Relaxed structures: R-3m PtTe(0001) on I4/mmm ZrAl3(001)

6 cells of PtTe(0001) on 5 of ZrAl3(001), with [1-210] along [010]; the film is strained by +0.9% and −2.9% in the plane and +1.7% along its normal. The learned potential PET-MAD placed the film on the substrate, for up to three pairs of terminations. DFT then relaxed up to 6 Å on each side of the interface, with the rest of the substrate held and the rest of the film rigid, and the same atoms of each slab alone.

The interface (60 Al, 24 Pt, 24 Te and 20 Zr atoms), relaxed in r2SCAN+rVV10:
128
Lattice="3.994 0 0 0 19.9699 0 0 0 43.2" pbc="T T F"
Al 1.994 -0.001 7.473
Al 3.988 1.996 7.471
Al 1.994 3.993 7.473
Al 3.988 5.99 7.471
Al 1.994 7.987 7.473
Al 3.988 9.984 7.471
Al 1.994 11.981 7.473
Al 3.988 13.978 7.471
Al 1.994 15.975 7.473
Al 3.988 17.972 7.471
Al 3.989 0 9.576
Al 3.989 3.994 9.576
Al 3.989 7.988 9.576
Al 3.989 11.982 9.576
Al 3.989 15.976 9.576
Zr 1.993 1.996 9.672
Zr 1.993 5.99 9.672
Zr 1.993 9.984 9.672
Zr 1.993 13.978 9.672
Zr 1.993 17.972 9.672
Al 1.994 0 11.706
Al 3.991 1.996 11.707
Al 1.994 3.994 11.706
Al 3.991 5.99 11.707
Al 1.994 7.988 11.706
Al 3.991 9.985 11.707
Al 1.994 11.982 11.706
Al 3.991 13.978 11.707
Al 1.994 15.976 11.706
Al 3.991 17.972 11.707
Zr 1.997 1.997 13.724
Zr 1.997 5.991 13.724
Zr 1.997 9.985 13.724
Zr 1.997 13.979 13.724
Zr 1.997 17.973 13.724
Al 0 0 13.836
Al 0 3.994 13.836
Al 0 7.988 13.836
Al 0 11.982 13.836
Al 0 15.976 13.836
Al 1.997 0 15.978
Al 0 1.997 15.978
Al 1.997 3.994 15.978
Al 0 5.991 15.978
Al 1.997 7.988 15.978
Al 0 9.985 15.978
Al 1.997 11.982 15.978
Al 0 13.979 15.978
Al 1.997 15.976 15.978
Al 0 17.973 15.978
Al 1.998 2.02 18.102
Al 1.998 9.965 18.092
Al 1.998 13.991 18.07
Al 1.998 17.966 18.083
Zr 0.001 0.002 18.207
Al 1.998 5.997 18.156
Zr 0.001 7.974 18.246
Zr 0.001 11.98 18.203
Zr 0.001 15.981 18.215
Zr 0.001 4.021 18.267
Al 0.002 2.021 20.248
Al 0.001 9.949 20.24
Al 1.998 12.014 20.177
Al 0.002 14.01 20.234
Al 1.999 19.944 20.19
Al 1.999 15.971 20.308
Al 0.001 17.927 20.255
Al 1.999 4.025 20.362
Al 0.002 6.025 20.401
Al 1.999 7.971 20.365
Al 1.999 10.081 22.116
Al 1.999 1.903 22.187
Zr 0.002 12.01 22.16
Al 1.999 13.926 22.224
Zr 0.002 19.935 22.163
Al 2 6.031 22.331
Al 1.999 17.994 22.268
Zr 0.003 3.95 22.545
Zr 0.002 15.909 22.52
Zr 0.003 8.101 22.665
Te 2.006 3.028 24.832
Te 0.007 6.013 24.817
Te 2.006 9.462 24.789
Te 2.004 16.335 24.757
Te 0.01 12.816 24.891
Te 0.008 19.583 25.02
Pt 0.007 15.141 26.038
Pt 0.009 8.408 26.068
Pt 0.009 1.888 26.222
Pt 2.006 11.777 26.154
Pt 2.005 5.202 26.327
Pt 2.005 18.492 26.253
Pt 0.009 10.686 27.613
Pt 2.005 14.051 27.561
Pt 2.006 0.793 27.699
Pt 2.007 7.479 27.682
Pt 0.008 17.339 27.66
Pt 0.008 4.11 27.774
Te 0.008 12.972 28.845
Te 2.005 16.271 28.891
Te 0.009 19.64 28.937
Te 2.005 3.033 29.002
Te 0.01 6.416 28.962
Te 2.007 9.717 28.96
Te 0.008 1.865 31.71
Te 2.005 5.194 31.71
Te 0.008 8.522 31.71
Te 2.005 11.85 31.71
Te 0.008 15.179 31.71
Te 2.005 18.507 31.71
Pt 2.008 0.798 32.991
Pt 0.011 4.127 32.991
Pt 2.008 7.455 32.991
Pt 0.011 10.783 32.991
Pt 2.008 14.112 32.991
Pt 0.011 17.44 32.991
Pt 2.009 3.05 34.496
Pt 0.012 6.378 34.496
Pt 2.009 9.706 34.496
Pt 0.012 13.034 34.496
Pt 2.009 16.363 34.496
Pt 0.012 19.691 34.496
Te 0.012 1.983 35.765
Te 2.009 5.311 35.765
Te 0.012 8.64 35.765
Te 2.009 11.968 35.765
Te 0.012 15.296 35.765
Te 2.009 18.625 35.765

The strained slab of R-3m PtTe(0001) alone (24 Pt and 24 Te atoms), relaxed in r2SCAN+rVV10:
48
Lattice="3.994 0 0 0 19.9699 0 0 0 24" pbc="T T F"
Te 2.014 2.944 6.579
Te 0.017 6.272 6.579
Te 2.014 9.601 6.579
Te 0.017 12.929 6.579
Te 2.014 16.257 6.579
Te 0.017 19.586 6.579
Pt 0.017 1.878 7.838
Pt 2.014 5.206 7.838
Pt 0.017 8.534 7.838
Pt 2.014 11.863 7.838
Pt 0.017 15.191 7.839
Pt 2.014 18.519 7.838
Pt 2.014 0.796 9.339
Pt 0.017 4.124 9.339
Pt 2.014 7.452 9.339
Pt 0.017 10.78 9.339
Pt 2.014 14.109 9.339
Pt 0.017 17.437 9.339
Te 2.015 3.06 10.598
Te 0.017 6.388 10.598
Te 2.014 9.716 10.598
Te 0.017 13.045 10.598
Te 2.014 16.373 10.598
Te 0.017 19.701 10.598
Te 0.018 1.956 13.371
Te 2.015 5.284 13.371
Te 0.018 8.612 13.371
Te 2.015 11.941 13.371
Te 0.018 15.269 13.371
Te 2.015 18.597 13.371
Pt 2.018 0.889 14.652
Pt 0.021 4.217 14.652
Pt 2.018 7.545 14.652
Pt 0.021 10.874 14.652
Pt 2.018 14.202 14.652
Pt 0.021 17.53 14.652
Pt 2.019 3.14 16.157
Pt 0.022 6.468 16.157
Pt 2.019 9.796 16.157
Pt 0.022 13.125 16.157
Pt 2.019 16.453 16.157
Pt 0.022 19.781 16.157
Te 0.022 2.073 17.425
Te 2.019 5.402 17.425
Te 0.022 8.73 17.425
Te 2.019 12.058 17.425
Te 0.022 15.387 17.425
Te 2.019 18.715 17.425

The interface (60 Al, 24 Pt, 24 Te and 20 Zr atoms), relaxed in r2SCAN+rVV10:
128
Lattice="3.994 0 0 0 19.9699 0 0 0 43.2" pbc="T T F"
Al 1.994 1.998 7.493
Al 1.994 5.992 7.493
Al 1.994 9.986 7.493
Al 1.994 13.98 7.493
Al 1.994 17.974 7.493
Zr 3.993 3.992 7.665
Zr 3.993 7.986 7.665
Zr 3.993 11.98 7.665
Zr 3.993 15.974 7.665
Zr 3.993 19.968 7.665
Al 1.998 0.001 9.62
Al 0 1.996 9.62
Al 1.998 3.995 9.62
Al 0 5.99 9.62
Al 1.998 7.989 9.62
Al 0 9.984 9.62
Al 1.998 11.982 9.62
Al 0 13.978 9.62
Al 1.998 15.976 9.62
Al 0 17.972 9.62
Zr 0.004 3.992 11.636
Zr 0.004 7.986 11.636
Zr 0.004 11.98 11.636
Zr 0.004 15.974 11.636
Zr 0.004 19.968 11.636
Al 2 1.995 11.805
Al 2 5.989 11.805
Al 2 9.983 11.805
Al 2 13.977 11.805
Al 2 17.971 11.805
Al 1.997 0 13.895
Al 0 1.997 13.895
Al 1.997 3.994 13.895
Al 0 5.991 13.895
Al 1.997 7.988 13.895
Al 0 9.985 13.895
Al 1.997 11.982 13.895
Al 0 13.979 13.895
Al 1.997 15.976 13.895
Al 0 17.973 13.895
Al 0 0 16.037
Al 0 3.994 16.037
Al 0 7.988 16.037
Al 0 11.982 16.037
Al 0 15.976 16.037
Zr 1.997 1.997 16.149
Zr 1.997 5.991 16.149
Zr 1.997 9.985 16.149
Zr 1.997 13.979 16.149
Zr 1.997 17.973 16.149
Al 1.997 -0.002 18.175
Al 3.99 1.996 18.182
Al 1.993 3.99 18.178
Al 3.989 5.985 18.173
Al 1.996 7.989 18.178
Al 0.004 9.979 18.177
Al 1.999 11.977 18.177
Al 3.99 13.973 18.175
Al 1.995 15.967 18.173
Al 0.001 17.973 18.17
Zr 1.987 1.987 20.247
Zr 1.988 5.995 20.225
Zr 1.985 13.966 20.247
Zr 2.005 17.954 20.221
Al 3.988 7.985 20.33
Zr 2.008 9.983 20.254
Al 0.01 11.971 20.296
Al 3.982 15.961 20.311
Al 0.003 19.954 20.337
Al 3.986 3.999 20.35
Al 3.95 2.013 22.39
Al 2.008 4.012 22.38
Al 0.001 5.973 22.383
Al 1.951 7.969 22.391
Al 0.019 9.975 22.377
Al 2.059 11.972 22.364
Al 3.969 13.956 22.369
Al 1.935 15.978 22.355
Al 0.028 17.955 22.36
Al 2.031 19.93 22.364
Te 3.041 15.136 24.821
Te 3.076 8.426 24.94
Te 1.143 11.755 24.947
Te 1.156 18.531 24.902
Te 3.21 1.883 25.034
Te 1.104 5.136 24.962
Pt 3.105 10.717 26.231
Pt 1.094 14.064 26.154
Pt 3.152 17.4 26.162
Pt 1.167 0.768 26.265
Pt 3.14 4.116 26.326
Pt 1.097 7.409 26.291
Pt 1.138 16.309 27.646
Pt 1.12 9.68 27.749
Pt 3.09 13 27.67
Pt 3.171 19.619 27.716
Pt 1.138 3.009 27.791
Pt 3.092 6.366 27.796
Te 3.132 15.264 28.926
Te 3.123 1.903 29.009
Te 1.095 5.283 29.038
Te 3.125 8.639 29.028
Te 1.084 11.957 28.969
Te 1.184 18.55 28.971
Te 1.128 0.768 31.792
Te 3.125 4.097 31.792
Te 1.128 7.425 31.792
Te 3.125 10.753 31.792
Te 1.128 14.082 31.792
Te 3.125 17.41 31.792
Pt 1.131 3.03 33.073
Pt 3.127 6.358 33.073
Pt 1.131 9.686 33.073
Pt 3.127 13.015 33.073
Pt 1.131 16.343 33.073
Pt 3.127 19.671 33.073
Pt 3.129 1.952 34.577
Pt 1.132 5.281 34.577
Pt 3.129 8.609 34.577
Pt 1.132 11.937 34.577
Pt 3.129 15.266 34.577
Pt 1.132 18.594 34.577
Te 1.132 0.886 35.846
Te 3.129 4.214 35.846
Te 1.132 7.543 35.846
Te 3.129 10.871 35.846
Te 1.132 14.199 35.846
Te 3.129 17.527 35.846
